Relaxed point defects in NdZnAsO (P4/nmm)

Each is one defect in a periodic cell, named by the atoms that it adds and removes. Nearby atoms may have rearranged, and its site needn't be the most stable one. Unless it was free, the lattice is the bulk crystal's, which may come from another functional.

Nd in place of one O atom (As16Nd17O15Zn16, charge +3), loosely relaxed in r2SCAN:
64
Lattice="-8.0774 -8.0774 0 8.0774 -8.0774 0 0 -8.0774 9.0452" pbc="T T T"
O -2.978 -13.165 0.008
O -0.974 -11.131 0.013
O 3.1 -11.003 0.031
O -3.012 -9.124 0.009
O 1.034 -9.078 0.017
O 5.099 -9.048 0.008
O -1.004 -7.068 0.004
O 1.034 -5.057 0.016
O -3.013 -5.011 0.01
O 3.1 -3.133 0.03
O -0.975 -3.004 0.013
O -0.789 -15.146 0.07
O 3.058 -7.068 0.057
Nd -3.021 -7.068 1.145
Nd 1.059 -11.098 1.167
Nd 1.01 -7.068 1.217
Nd 5.103 -7.068 1.199
Nd 1.059 -3.037 1.165
Nd -2.98 -11.14 1.252
Nd 5.097 -11.072 1.253
Nd 0.792 -15.145 1.97
As 2.989 -13.153 2.936
As -4.998 -13.095 2.922
As -1.073 -9.154 2.864
As -5.087 -9.06 2.932
As 3.081 -9.119 2.924
As -1.073 -4.98 2.864
As -1.077 -17.149 3.076
As -1.075 -13.142 3.076
Zn 1 -9.217 4.322
Zn -1.229 -7.067 4.261
Zn 0.999 -4.919 4.321
Zn 3.032 -7.067 4.419
Zn -0.98 -19.216 4.532
Zn 5.014 -13.148 4.467
Zn -5.04 -11.072 4.491
Zn -0.979 -11.074 4.531
Zn 3.035 -11.139 4.494
Zn -3.062 -9.068 4.467
Zn 1.025 -17.187 4.597
Zn -3.102 -17.144 4.6
Zn 3.017 -15.149 4.598
Zn -3.102 -13.144 4.597
Zn 1.029 -13.104 4.599
Zn -1.127 -15.144 4.735
As 0.811 -7.07 5.582
As 1.033 -19.194 6.077
As 0.981 -15.146 6.12
As 5.05 -15.147 6.062
As 5.093 -11.164 6.055
As -2.984 -11.051 6.055
As 1.033 -11.096 6.079
As -3.203 -15.143 6.223
Nd -4.78 -17.558 7.695
Nd -4.781 -12.733 7.697
Nd -1.074 -21.127 7.841
Nd -1.075 -9.164 7.841
Nd -0.959 -17.165 7.89
Nd 3.052 -17.087 7.872
Nd 3.052 -13.204 7.872
Nd -0.959 -13.126 7.89
Nd -6.618 -15.145 8.207
O 1.126 -9.118 8.949
O 1.127 -21.173 8.951

Nd in place of one O atom (As16Nd17O15Zn16, charge +5), loosely relaxed in r2SCAN:
64
Lattice="-8.0774 -8.0774 0 8.0774 -8.0774 0 0 -8.0774 9.0452" pbc="T T T"
O -2.919 -13.204 0.009
O 5.158 -9.009 0.006
O 3.085 -7.068 0.06
O -0.548 -15.146 0.176
Nd 1.081 -11.06 1.084
Nd 1.081 -3.076 1.092
Nd -2.99 -11.124 1.179
Nd 5.089 -11.086 1.18
Nd 1.052 -7.068 1.185
Nd 5.076 -7.07 1.218
Nd -2.82 -7.068 1.258
Nd 0.553 -15.158 2.37
As 2.93 -13.201 2.831
As -5.142 -9.012 2.834
As -5.043 -13.12 2.944
As -1.007 -9.091 2.897
As 3.033 -9.093 2.941
As -1.005 -5.047 2.898
As -1.179 -17.212 3.146
As -1.183 -13.07 3.152
Zn 4.995 -13.204 4.358
Zn 2.992 -11.165 4.409
Zn -5.083 -11.047 4.411
Zn 1.013 -9.122 4.446
Zn -3.08 -9.01 4.362
Zn -1.074 -7.069 4.45
Zn 1.013 -5.015 4.448
Zn 3.033 -15.146 4.536
Zn 7.074 -11.212 4.534
Zn -1.002 -10.996 4.537
Zn 3.011 -7.068 4.455
Zn 0.999 -17.24 4.576
Zn -3.174 -13.102 4.642
Zn 0.999 -13.05 4.58
Zn 4.904 -9.107 4.631
Zn -1.27 -15.144 4.853
As 1.006 -19.171 6.048
As 0.951 -15.145 6.022
As 5.047 -15.146 6.028
As 5.047 -11.262 5.988
As -3.028 -10.947 5.992
As 0.958 -7.07 5.976
As 1.006 -11.119 6.05
As -3.289 -15.146 6.286
Nd -4.828 -17.681 7.512
Nd -4.833 -12.614 7.516
Nd 3.098 -17.046 7.847
Nd 3.099 -13.244 7.846
Nd -0.987 -21.157 7.851
Nd -0.977 -17.157 7.869
Nd -0.977 -13.134 7.87
Nd -0.988 -9.133 7.851
Nd -6.346 -15.146 8.687
O 1.189 -21.07 8.791
O 1.19 -9.224 8.789
O -0.996 -19.176 9.03
O 3.13 -19.037 9.015
O -3.134 -17.098 9.009
O 1.04 -17.134 8.995
O -0.975 -15.146 9.038
O -3.133 -13.192 9.012
O 1.041 -13.155 8.996
O 3.128 -11.254 9.015
O -0.993 -11.114 9.03

Nd in place of one O atom (As16Nd17O15Zn16, charge -1), loosely relaxed in r2SCAN:
64
Lattice="-8.0774 -8.0774 0 8.0774 -8.0774 0 0 -8.0774 9.0452" pbc="T T T"
O -0.932 -11.161 0.023
O 3.051 -7.069 0.044
O -0.932 -2.976 0.024
O -0.809 -15.146 0.132
O 1.124 -13.124 0.067
O -4.982 -11.254 0.103
O 3.094 -10.961 0.105
O -6.953 -9.092 0.077
Nd -3.129 -7.071 0.959
Nd -2.941 -11.162 1.239
Nd 1.052 -11.111 1.234
Nd 5.136 -11.053 1.24
Nd 0.964 -7.069 1.173
Nd 5.084 -7.068 1.204
Nd 1.054 -3.03 1.235
Nd 0.64 -15.141 1.99
As -1.11 -9.099 2.779
As -1.111 -5.036 2.776
As 2.99 -13.177 2.909
As -5.09 -9.04 2.913
As -5.01 -13.141 2.97
As 3.063 -9.074 2.968
As -1.121 -17.252 3.132
As -1.119 -13.031 3.132
Zn -1.232 -7.066 4.167
Zn 0.939 -9.135 4.346
Zn 0.938 -5.001 4.341
Zn 5.002 -13.177 4.441
Zn 3.041 -11.133 4.443
Zn -3.074 -9.031 4.442
Zn 7.088 -11.271 4.485
Zn -5.036 -11.082 4.45
Zn -0.991 -10.937 4.49
Zn 2.962 -7.069 4.537
Zn 0.999 -17.217 4.593
Zn -1.129 -15.142 4.601
Zn 3.002 -15.145 4.564
Zn 1.001 -13.066 4.592
Zn -3.101 -17.151 4.685
Zn -3.099 -13.135 4.689
As 0.693 -7.064 5.672
As 5.06 -15.144 6.032
As 5.096 -11.227 6.044
As -2.983 -10.981 6.048
As 1.041 -19.218 6.063
As 0.962 -15.141 6.073
As 1.043 -11.07 6.066
As -3.202 -15.144 6.28
Nd -4.836 -17.627 7.703
Nd -4.841 -12.671 7.713
Nd -0.911 -21.21 7.874
Nd -0.946 -17.214 7.853
Nd 3.087 -17.101 7.863
Nd 3.088 -13.191 7.86
Nd -0.946 -13.078 7.854
Nd -0.912 -9.083 7.877
Nd -6.289 -15.156 8.233
O -1.003 -15.146 8.947
O -2.946 -21.268 9.028
O -2.958 -17.302 8.995
O 1.038 -17.161 9.036
O 5.13 -17.102 9.03
O 1.038 -13.131 9.036
O -2.961 -12.991 8.994

Nd in place of one O atom (As16Nd17O15Zn16, charge +2, atomic moments summing to 0.5 μB), loosely relaxed in r2SCAN:
64
Lattice="-8.0774 -8.0774 0 8.0774 -8.0774 0 0 -8.0774 9.0452" pbc="T T T"
O -2.949 -13.196 0.012
O 5.129 -9.018 0.011
O 3.072 -7.068 0.012
Nd -6.332 -7.069 0.205
O -0.765 -15.147 0.332
Nd -2.954 -11.105 1.142
Nd 1.083 -11.094 1.081
Nd 5.123 -11.109 1.141
Nd -2.811 -7.069 1.115
Nd 1.03 -7.068 1.146
Nd 1.083 -3.043 1.081
Nd 5.022 -7.069 1.246
Nd 0.204 -15.146 2.635
As 2.906 -13.22 2.793
As -5.174 -8.994 2.795
As -5.073 -13.135 2.945
As 3.006 -9.077 2.943
As -1.003 -9.032 2.894
As -1.004 -5.104 2.891
As -1.158 -17.526 3.077
As -1.159 -12.768 3.074
Zn 4.982 -13.225 4.325
Zn -3.096 -8.988 4.323
Zn 3.002 -11.169 4.375
Zn -5.08 -11.044 4.378
Zn 3.008 -15.144 4.49
Zn 0.956 -12.955 4.546
Zn 0.995 -9.033 4.493
Zn -1.016 -7.065 4.467
Zn 2.997 -7.067 4.503
Zn 0.994 -5.097 4.492
Zn 0.954 -17.331 4.552
Zn -3.115 -13.055 4.553
Zn 7.055 -11.353 4.616
Zn -1.021 -10.864 4.615
Zn 4.961 -9.158 4.55
Zn -1.308 -15.147 4.885
As 0.957 -15.141 5.965
As 5.036 -15.146 6.013
As 4.998 -11.282 6.01
As -3.079 -10.93 6.008
As 1.051 -19.22 6.062
As 1.053 -11.068 6.06
As 0.976 -7.065 6.098
As -3.239 -15.145 6.224
Nd -4.824 -17.493 7.561
Nd -4.824 -12.798 7.561
Nd -0.928 -17.192 7.793
Nd 3.114 -17.102 7.827
Nd 3.114 -13.189 7.827
Nd -0.928 -13.099 7.793
Nd -0.958 -21.248 7.894
Nd -0.958 -9.044 7.893
O 1.2 -21.089 8.789
O 1.2 -9.203 8.789
O -2.98 -17.178 8.948
O -0.921 -15.146 8.914
O -2.98 -13.114 8.947
O -0.956 -19.21 8.969
O 3.137 -19.092 8.999
O 1.057 -17.154 8.977
O 1.057 -13.137 8.977
O 3.137 -11.199 8.999
O -0.956 -11.081 8.97

Nd in place of one O atom (As16Nd17O15Zn16, charge +4, atomic moments summing to 0.7 μB), loosely relaxed in r2SCAN:
64
Lattice="-8.0774 -8.0774 0 8.0774 -8.0774 0 0 -8.0774 9.0452" pbc="T T T"
O 3.086 -7.067 0.032
O -0.603 -15.145 0.263
Nd 1.088 -11.072 1.077
Nd 1.087 -3.063 1.076
Nd -2.989 -11.114 1.151
Nd 5.087 -11.097 1.152
Nd 1.062 -7.067 1.174
Nd 5.063 -7.068 1.225
Nd -2.771 -7.067 1.278
Nd 0.376 -15.145 2.455
As 2.922 -13.214 2.815
As -5.155 -8.996 2.811
As -5.065 -13.121 2.933
As -1.002 -9.066 2.905
As 3.015 -9.094 2.937
As -1 -5.071 2.905
As -1.192 -17.326 3.116
As -1.192 -12.968 3.122
Zn 4.992 -13.213 4.351
Zn 2.989 -11.172 4.396
Zn -5.09 -11.043 4.384
Zn -3.088 -8.994 4.351
Zn 3.023 -15.146 4.522
Zn 1.008 -9.073 4.484
Zn -1.017 -7.069 4.503
Zn 2.99 -7.068 4.475
Zn 1.007 -5.067 4.486
Zn 0.976 -17.27 4.559
Zn -3.169 -13.084 4.595
Zn 0.973 -13.025 4.563
Zn 7.059 -11.261 4.557
Zn -1.021 -10.952 4.561
Zn 4.912 -9.131 4.598
Zn -1.275 -15.149 4.867
As 1.009 -19.183 6.043
As 0.95 -15.148 6.001
As 5.043 -15.143 6.026
As 5.029 -11.269 5.995
As 1.007 -11.109 6.047
As -3.056 -10.941 5.989
As 0.998 -7.069 6.067
As -3.249 -15.144 6.228
Nd -4.857 -17.606 7.484
Nd -4.858 -12.684 7.484
Nd -0.974 -17.159 7.847
Nd 3.105 -17.066 7.823
Nd 3.106 -13.223 7.823
Nd -0.975 -13.131 7.846
Nd -0.941 -21.224 7.881
Nd -0.942 -9.066 7.88
O 1.22 -21.09 8.794
O 1.22 -9.2 8.793
O -2.924 -21.282 9.044
O -0.987 -19.184 9.003
O 3.131 -19.06 8.98
O -3.137 -17.071 8.993
O 1.042 -17.139 8.982
O 5.153 -17.085 9.042
Nd -6.189 -15.146 8.988
O -0.959 -15.144 9.019
O -3.137 -13.218 8.993
O 1.042 -13.15 8.98
O 3.131 -11.23 8.98
O -0.988 -11.106 9.002

Nd in place of one As atom (As15Nd17O16Zn16, charge +2, atomic moments summing to 1.2 μB), loosely relaxed in r2SCAN:
64
Lattice="-8.0774 -8.0774 0 8.0774 -8.0774 0 0 -8.0774 9.0452" pbc="T T T"
O -1.014 -15.144 0.008
O -2.999 -13.107 0.038
O -5.038 -11.084 0.041
O -1.04 -11.144 0.046
O 3.04 -11.128 0.042
O 5.079 -9.104 0.038
O -1.04 -2.99 0.046
O -3.084 -9.113 0.068
O -3.083 -5.022 0.068
Nd 1.003 -11.074 1.137
Nd 5.004 -7.067 1.134
Nd 1.002 -3.061 1.137
Nd 1.005 -15.144 1.203
Nd -3.032 -7.067 1.168
Nd -3.044 -11.123 1.286
Nd 5.034 -11.089 1.286
Nd 0.977 -7.067 1.323
As -0.991 -17.16 2.927
As -5.065 -13.157 2.922
As -0.99 -13.133 2.927
As -0.971 -9.069 2.916
As 3.009 -9.055 2.921
As -0.97 -5.069 2.917
As 3.028 -13.171 2.952
As -5.054 -9.04 2.954
Zn -0.977 -19.165 4.473
Zn -2.998 -17.112 4.455
Zn 1.021 -17.024 4.506
Zn -5.012 -15.146 4.547
Zn 1.024 -13.264 4.502
Zn -2.997 -13.175 4.457
Zn 5.052 -13.182 4.469
Zn -7.053 -13.107 4.494
Zn -5.078 -11.084 4.46
Zn -0.975 -11.127 4.472
Zn 2.996 -11.127 4.46
Zn 1.022 -9.106 4.498
Zn -3.026 -9.03 4.466
Zn -0.989 -7.068 4.528
Zn -0.829 -15.145 4.57
Zn 2.901 -15.143 4.672
As 1.009 -19.088 6.048
As 1.009 -11.203 6.05
As -3.031 -11.11 5.983
As 5.043 -11.101 5.982
As -2.94 -15.145 6.071
As 5.085 -15.144 6.076
As 1.043 -7.066 6.071
Nd 0.944 -15.144 7.23
Nd 3.216 -17.335 7.809
Nd 3.215 -12.956 7.81
Nd -0.993 -21.231 7.876
Nd -1.227 -17.348 7.855
Nd -5.075 -17.147 7.884
Nd -5.075 -13.141 7.884
Nd -1.226 -12.943 7.856
Nd -0.992 -9.057 7.876
O 0.992 -17.078 8.787
O 2.951 -15.145 8.774
O 0.993 -13.211 8.789
O -0.967 -15.146 8.87
O 1.005 -21.193 9.041
O -5.047 -15.144 9.038
O 1.005 -9.095 9.042

Nd in place of one As atom (As15Nd17O16Zn16, charge +4), loosely relaxed in r2SCAN:
64
Lattice="-8.0774 -8.0774 0 8.0774 -8.0774 0 0 -8.0774 9.0452" pbc="T T T"
O -2.994 -13.098 0.05
O -1.04 -11.145 0.049
O 7.056 -7.068 0
O -1.04 -2.99 0.049
O 3.058 -11.151 0.067
O -5.021 -11.06 0.067
O -3.064 -9.117 0.064
O 5.084 -9.114 0.051
O -3.064 -5.016 0.064
Nd 1.002 -11.095 1.143
Nd -3.018 -7.066 1.146
Nd 5.018 -7.067 1.126
Nd 1.002 -3.039 1.144
Nd 1.002 -15.145 1.193
Nd -3.025 -11.11 1.312
Nd 5.053 -11.103 1.313
Nd 0.953 -7.065 1.471
As -5.071 -13.16 2.904
As 2.983 -13.157 2.95
As -5.089 -9.056 2.948
As -0.982 -9.065 2.915
As 3.004 -9.053 2.907
As -0.98 -5.068 2.917
As -0.969 -17.149 2.96
As -0.967 -13.144 2.962
Zn -0.963 -19.169 4.488
Zn -3.015 -17.114 4.455
Zn 1.015 -17.026 4.545
Zn -5.013 -15.145 4.525
Zn -0.883 -15.146 4.518
Zn 2.914 -15.145 4.5
Zn -3.015 -13.177 4.455
Zn 5.035 -13.171 4.456
Zn -7.054 -13.107 4.5
Zn -5.094 -11.099 4.465
Zn -0.965 -11.119 4.484
Zn 2.983 -11.115 4.466
Zn 1.02 -9.105 4.501
Zn -3.042 -9.04 4.456
Zn -1.039 -7.067 4.525
Zn 1.013 -13.263 4.551
As -3.033 -11.111 5.963
As 5.044 -11.102 5.964
As 1.016 -19.108 6.061
As -2.918 -15.144 6.073
As 4.953 -15.143 6.067
As 1.015 -11.18 6.061
As 1.016 -7.067 6.061
Nd 1.04 -15.146 7.453
Nd -1.248 -17.389 7.829
Nd 3.267 -17.427 7.825
Nd -1.246 -12.901 7.83
Nd 3.266 -12.863 7.826
Nd -0.985 -21.231 7.87
Nd -5.074 -17.133 7.879
Nd -5.074 -13.155 7.879
Nd -0.984 -9.059 7.87
O 1.008 -17.082 8.732
O 2.942 -15.146 8.706
O 1.008 -13.209 8.729
O -0.911 -15.145 8.782
O 1.005 -21.194 9.038
O -5.034 -15.144 9.041
O 1.005 -9.095 9.038

Nd in place of one As atom (As15Nd17O16Zn16, charge -2, atomic moments summing to 1.3 μB), loosely relaxed in r2SCAN:
64
Lattice="-8.0774 -8.0774 0 8.0774 -8.0774 0 0 -8.0774 9.0452" pbc="T T T"
O -0.999 -15.137 0.046
O -2.979 -13.083 0.027
O 1.008 -13.133 0.041
O -5.023 -11.038 0.045
O -7.069 -9.058 0.02
O -3.043 -9.062 0.007
O 5.072 -9.07 0.014
O -5.063 -7.058 0.035
O -3.069 -5.015 0.019
O -1.027 -2.974 0.032
Nd 1.01 -11.052 1.138
Nd -3.001 -7.044 1.143
Nd 1.001 -7.028 1.231
Nd 5.013 -7.042 1.166
Nd 1.008 -3.025 1.172
Nd 1.006 -15.138 1.31
Nd -2.995 -11.06 1.26
Nd 5.027 -11.068 1.255
As -5.062 -13.151 2.906
As 3.048 -13.051 2.862
As -1.023 -13.033 2.873
As -5.04 -9.076 2.931
As -0.951 -9.033 2.906
As 2.988 -9.035 2.917
As -0.989 -5.07 2.905
As -0.995 -17.178 2.957
Zn -3.003 -17.1 4.434
Zn -2.958 -13.198 4.425
Zn 4.977 -13.201 4.418
Zn -5.116 -11.081 4.438
Zn -3.043 -9.017 4.415
Zn -0.942 -19.181 4.462
Zn -0.946 -11.134 4.461
Zn 2.969 -11.15 4.452
Zn 1.017 -9.144 4.535
Zn -1.006 -7.071 4.526
Zn 2.995 -7.071 4.537
Zn 1.016 -5.171 4.466
Zn 0.995 -13.445 4.578
Zn 2.754 -15.303 4.801
Zn -0.774 -15.298 4.878
Zn 0.984 -17.092 5.051
As 5.088 -15.131 6.047
As -3.026 -11.087 5.963
As 5.051 -11.098 5.974
As 1.022 -19.429 6.069
As -3.129 -15.126 6.063
As 1.024 -11.164 6.069
As 0.982 -7.154 6.09
Nd 1.03 -15.05 7.204
Nd -1.141 -17.281 7.769
Nd 3.181 -17.291 7.782
Nd -1.177 -12.932 7.802
Nd 3.212 -12.92 7.82
Nd -0.968 -21.228 7.885
Nd -5.072 -17.117 7.883
Nd -5.084 -13.146 7.881
Nd -0.985 -9.04 7.885
O 1.015 -17.086 8.835
O -0.975 -15.104 8.851
O 3.024 -15.106 8.867
O 1.014 -13.104 8.916
O -1.005 -19.181 9.031
O 3.034 -19.189 9.038

Nd in place of one As atom (As15Nd17O16Zn16, charge -4), loosely relaxed in r2SCAN:
64
Lattice="-8.0774 -8.0774 0 8.0774 -8.0774 0 0 -8.0774 9.0452" pbc="T T T"
O 1.007 -13.159 0.032
O 3.036 -11.155 0.005
O -5.04 -11.058 0.002
O -1.005 -11.149 0.006
O -7.069 -9.053 0.034
O -5.065 -7.067 0.046
O -1.004 -2.983 0.014
O -1.002 -15.144 0.052
Nd -2.99 -7.066 1.12
Nd 4.989 -7.069 1.136
Nd -3.022 -11.103 1.241
Nd 1.011 -11.093 1.174
Nd 5.054 -11.108 1.244
Nd 0.993 -7.068 1.232
Nd 1.018 -3.04 1.179
Nd 1.002 -15.144 1.352
As -1.046 -17.221 2.866
As -5.071 -13.166 2.911
As -1.031 -13.062 2.868
As 3.077 -13.075 2.859
As -5.019 -9.146 2.862
As -0.978 -9.052 2.914
As 3.001 -9.052 2.908
As -0.966 -5.081 2.916
Zn -2.968 -17.095 4.429
Zn -2.956 -13.201 4.426
Zn 4.999 -13.189 4.414
Zn -0.925 -11.154 4.45
Zn 2.952 -11.17 4.437
Zn -5.118 -11.054 4.437
Zn -3.1 -9.008 4.412
Zn -0.91 -19.121 4.451
Zn 1.015 -9.019 4.5
Zn -1.015 -7.067 4.528
Zn 3 -7.07 4.521
Zn 1.021 -5.111 4.51
Zn 2.697 -15.072 4.787
Zn -0.743 -15.191 4.879
Zn 1.042 -16.969 5.036
Zn 0.924 -13.304 5.055
As -3.114 -15.144 6.048
As 5.062 -15.142 6.033
As -3.014 -11.104 5.96
As 5.065 -11.107 5.96
As 1.032 -19.35 6.074
As 1.031 -10.932 6.072
As 0.984 -7.069 6.094
Nd 1.022 -15.142 7.17
Nd -1.118 -17.339 7.773
Nd 3.157 -17.341 7.773
Nd 3.158 -12.952 7.772
Nd -1.114 -12.945 7.782
Nd -0.971 -21.249 7.88
Nd -5.082 -17.121 7.878
Nd -5.083 -13.168 7.877
Nd -0.97 -9.041 7.882
O -0.969 -15.143 8.835
O 3.015 -15.146 8.835
O 1.012 -17.149 8.922
O 1.016 -13.139 8.926
O -3.007 -21.184 9.033
O -3.047 -17.158 9.029
O 5.07 -17.184 9.031
O -3.047 -13.13 9.027

Nd in place of one As atom (As15Nd17O16Zn16, charge +3, atomic moments summing to 0.5 μB), loosely relaxed in r2SCAN:
64
Lattice="-8.0774 -8.0774 0 8.0774 -8.0774 0 0 -8.0774 9.0452" pbc="T T T"
O -1.013 -15.144 0.011
O -2.989 -13.097 0.041
O 1.006 -13.112 0.006
O -5.025 -11.08 0.043
O -1.042 -11.134 0.036
O 3.053 -11.132 0.044
O 5.089 -9.115 0.042
O -5.048 -7.067 0.001
O -1.041 -3.001 0.036
O 1.006 -1.021 0.006
O -3.078 -9.117 0.058
O -3.077 -5.016 0.058
Nd 1.004 -11.075 1.126
Nd 5.018 -7.067 1.129
Nd 1.004 -3.06 1.126
Nd 1.003 -15.143 1.216
Nd -3.029 -7.067 1.15
Nd -3.032 -11.112 1.299
Nd 5.046 -11.099 1.299
Nd 0.954 -7.066 1.462
As -5.076 -13.161 2.89
As -0.97 -9.064 2.898
As 2.999 -9.054 2.896
As -0.97 -5.072 2.896
As -0.978 -17.136 2.967
As -0.979 -13.154 2.966
As 3.005 -13.186 2.974
As -5.073 -9.024 2.971
Zn -3.01 -17.098 4.445
Zn -3.012 -13.194 4.445
Zn -5.093 -11.086 4.437
Zn 2.984 -11.127 4.446
Zn -3.034 -9.018 4.45
Zn -0.962 -19.168 4.463
Zn -5.033 -15.144 4.532
Zn 5.045 -13.198 4.452
Zn -7.053 -13.106 4.487
Zn -0.964 -11.123 4.462
Zn 1.023 -9.104 4.493
Zn -1.002 -7.068 4.526
Zn 1.014 -17.015 4.56
Zn 1.014 -13.27 4.561
Zn -0.844 -15.143 4.68
Zn 2.878 -15.146 4.709
As -3.035 -11.109 5.947
As 5.046 -11.105 5.949
As 1.016 -19.118 6.051
As -3.024 -15.146 6.077
As 5.085 -15.147 6.079
As 1.012 -11.171 6.053
As 1.022 -7.065 6.059
Nd 1.014 -15.145 7.429
Nd -1.267 -17.378 7.813
Nd 3.277 -17.392 7.797
Nd -1.265 -12.912 7.813
Nd 3.275 -12.898 7.797
Nd -0.976 -21.235 7.871
Nd -5.083 -17.134 7.877
Nd -5.083 -13.154 7.877
Nd -0.977 -9.054 7.871
O 1.002 -17.071 8.724
O 2.974 -15.145 8.706
O 1.002 -13.218 8.724
O -0.949 -15.145 8.794

Nd in place of one As atom (As15Nd17O16Zn16, charge +1, atomic moments summing to 0.7 μB), loosely relaxed in r2SCAN:
64
Lattice="-8.0774 -8.0774 0 8.0774 -8.0774 0 0 -8.0774 9.0452" pbc="T T T"
O -1.005 -15.144 0.029
O -3.017 -13.122 0.014
O 1.007 -13.114 0.008
O -1.056 -11.151 0.046
O -5.057 -11.11 0.018
O 3.02 -11.102 0.018
O 5.061 -9.09 0.015
O -1.056 -2.984 0.047
O 1.007 -1.02 0.008
O -3.112 -9.119 0.084
O -3.111 -5.014 0.084
Nd 0.994 -11.059 1.127
Nd 4.999 -7.068 1.139
Nd 0.995 -3.073 1.128
Nd 1.014 -15.144 1.231
Nd -3.056 -7.067 1.203
Nd -3.075 -11.147 1.281
Nd 5.002 -11.063 1.281
Nd 0.979 -7.069 1.27
As -1.005 -17.182 2.885
As -5.055 -13.162 2.928
As -1.004 -13.11 2.882
As -0.955 -9.073 2.901
As 3.02 -9.049 2.929
As -0.956 -5.062 2.903
As 3.042 -13.177 2.971
As -5.035 -9.034 2.974
Zn -2.964 -13.174 4.45
Zn -2.966 -17.112 4.453
Zn 1.048 -16.993 4.501
Zn -0.776 -15.147 4.534
Zn 1.048 -13.3 4.497
Zn 5.066 -13.204 4.462
Zn -7.044 -13.1 4.491
Zn -5.078 -11.08 4.457
Zn -0.977 -11.131 4.451
Zn 2.995 -11.133 4.456
Zn 7.096 -11.083 4.454
Zn 1.032 -9.112 4.492
Zn -3.007 -9.008 4.463
Zn -0.897 -7.068 4.496
Zn -4.968 -15.144 4.556
Zn 2.911 -15.146 4.959
As 0.988 -19.085 6.038
As 0.989 -11.207 6.037
As -3.033 -11.11 5.982
As 5.04 -11.103 5.982
As -2.886 -15.142 6.066
As 5.256 -15.144 6.069
As 1.104 -7.067 6.068
Nd 0.807 -15.143 7.17
Nd 3.189 -17.282 7.775
Nd 3.187 -13.008 7.775
Nd -0.995 -21.241 7.881
Nd -1.254 -17.348 7.883
Nd -5.087 -17.158 7.885
Nd -5.086 -13.13 7.885
Nd -1.253 -12.941 7.883
Nd -0.995 -9.048 7.881
O 0.964 -17.078 8.772
O 2.935 -15.145 8.782
O 0.964 -13.211 8.777
O -1.016 -15.145 8.948
O -5.057 -15.144 9.036

Nd in place of one As atom (As15Nd17O16Zn16, charge -1, atomic moments summing to 0.6 μB), loosely relaxed in r2SCAN:
64
Lattice="-8.0774 -8.0774 0 8.0774 -8.0774 0 0 -8.0774 9.0452" pbc="T T T"
O -1.009 -15.142 0.036
O 1.007 -13.131 0.038
O -7.074 -9.076 0.013
O 5.065 -9.068 0.045
O -5.061 -7.06 0.034
O -3.074 -5.016 0.015
O -2.937 -13.057 0.09
O -4.997 -10.997 0.108
O -1.031 -2.972 0.069
Nd 1.019 -11.052 1.131
Nd -3.004 -7.039 1.135
Nd 1.005 -7.033 1.191
Nd 5.034 -7.041 1.206
Nd 1.006 -3.005 1.223
Nd 1 -15.146 1.279
Nd 5.022 -11.075 1.271
Nd -2.934 -10.999 1.282
As 3.057 -13.092 2.839
As -1.061 -13.025 2.834
As -5.08 -13.167 2.91
As -4.991 -9.118 2.878
As 2.985 -9.094 2.935
As -0.946 -9.044 2.95
As -1.019 -5.089 2.919
As -0.958 -17.153 3.033
Zn 0.905 -13.482 4.368
Zn -2.985 -13.19 4.428
Zn 4.969 -13.182 4.441
Zn -5.099 -11.094 4.441
Zn -3.054 -9.032 4.448
Zn -0.946 -19.197 4.485
Zn -3.015 -17.111 4.462
Zn 2.749 -15.314 4.538
Zn -0.944 -11.172 4.493
Zn 2.995 -11.2 4.469
Zn 1.021 -9.221 4.545
Zn 2.942 -7.094 4.509
Zn 0.993 -5.19 4.466
Zn -1.088 -7.071 4.554
Zn -0.847 -15.261 4.946
Zn 0.978 -17.059 5.046
As -3.01 -11.083 5.987
As 5.059 -11.106 6.006
As 1.043 -19.427 6.055
As -3.201 -15.113 6.055
As 4.924 -15.108 6.062
As 1.064 -11.389 6.079
As 0.92 -7.221 6.078
Nd 1.17 -14.864 7.035
Nd -1.091 -17.235 7.742
Nd 3.169 -17.267 7.795
Nd -1.169 -12.927 7.832
Nd -0.961 -21.21 7.893
Nd -5.057 -17.106 7.889
Nd -5.082 -13.141 7.877
Nd -1.003 -9.051 7.904
Nd 3.257 -12.864 7.962
O 1.039 -17.031 8.794
O -0.918 -15.083 8.778
O 3.038 -15.079 8.91
O 3.037 -19.182 9.036
O -0.972 -19.145 9.008
O -3.003 -17.112 9.021
O 1.032 -13.101 8.969

Nd in place of one As atom (As15Nd17O16Zn16, charge -3, atomic moments summing to 0.7 μB), loosely relaxed in r2SCAN:
64
Lattice="-8.0774 -8.0774 0 8.0774 -8.0774 0 0 -8.0774 9.0452" pbc="T T T"
O 1.007 -13.151 0.034
O -3.003 -13.108 0.006
O 3.038 -11.158 0.028
O -5.036 -11.055 0.024
O -1.012 -11.139 0.006
O -7.068 -9.059 0.035
O 5.074 -9.105 0.001
O -5.056 -7.067 0.044
O -1.008 -2.992 0.015
O -1.006 -15.144 0.057
Nd -2.982 -7.062 1.118
Nd 4.993 -7.071 1.146
Nd 1.004 -11.09 1.178
Nd 0.998 -7.066 1.242
Nd 1.011 -3.042 1.181
Nd 1.005 -15.143 1.329
Nd -3.02 -11.1 1.253
Nd 5.057 -11.11 1.252
As -1.022 -17.21 2.913
As -5.072 -13.169 2.91
As -1.006 -13.068 2.912
As 3.064 -13.092 2.893
As -5.04 -9.117 2.906
As 2.997 -9.051 2.906
As -0.981 -9.043 2.911
As -0.964 -5.085 2.912
Zn -2.991 -17.1 4.432
Zn -2.972 -13.201 4.427
Zn 5.016 -13.189 4.422
Zn -5.116 -11.075 4.435
Zn 2.957 -11.149 4.433
Zn -3.085 -9.008 4.426
Zn -0.919 -19.151 4.455
Zn -0.936 -11.12 4.454
Zn 1.014 -9.021 4.502
Zn -1.02 -7.064 4.536
Zn 2.994 -7.072 4.523
Zn 1.022 -5.112 4.511
Zn 2.71 -15.071 4.714
Zn -0.757 -15.204 4.839
Zn 1.046 -16.976 4.936
Zn 0.903 -13.308 4.946
As 5.054 -15.14 6.041
As -3.022 -11.106 5.965
As 5.06 -11.107 5.967
As 1.031 -19.341 6.074
As -3.126 -15.144 6.054
As 1.033 -10.947 6.069
As 0.979 -7.07 6.095
Nd 1.039 -15.141 7.187
Nd 3.168 -17.358 7.791
Nd -1.126 -17.334 7.76
Nd -1.122 -12.946 7.765
Nd 3.174 -12.936 7.789
Nd -0.974 -21.247 7.877
Nd -5.079 -17.122 7.875
Nd -5.082 -13.165 7.875
Nd -0.972 -9.044 7.878
O -0.959 -15.141 8.822
O 3.019 -15.147 8.84
O 1.012 -17.146 8.911
O 1.019 -13.14 8.912
O -3.038 -17.169 9.041
O -3.04 -13.119 9.036
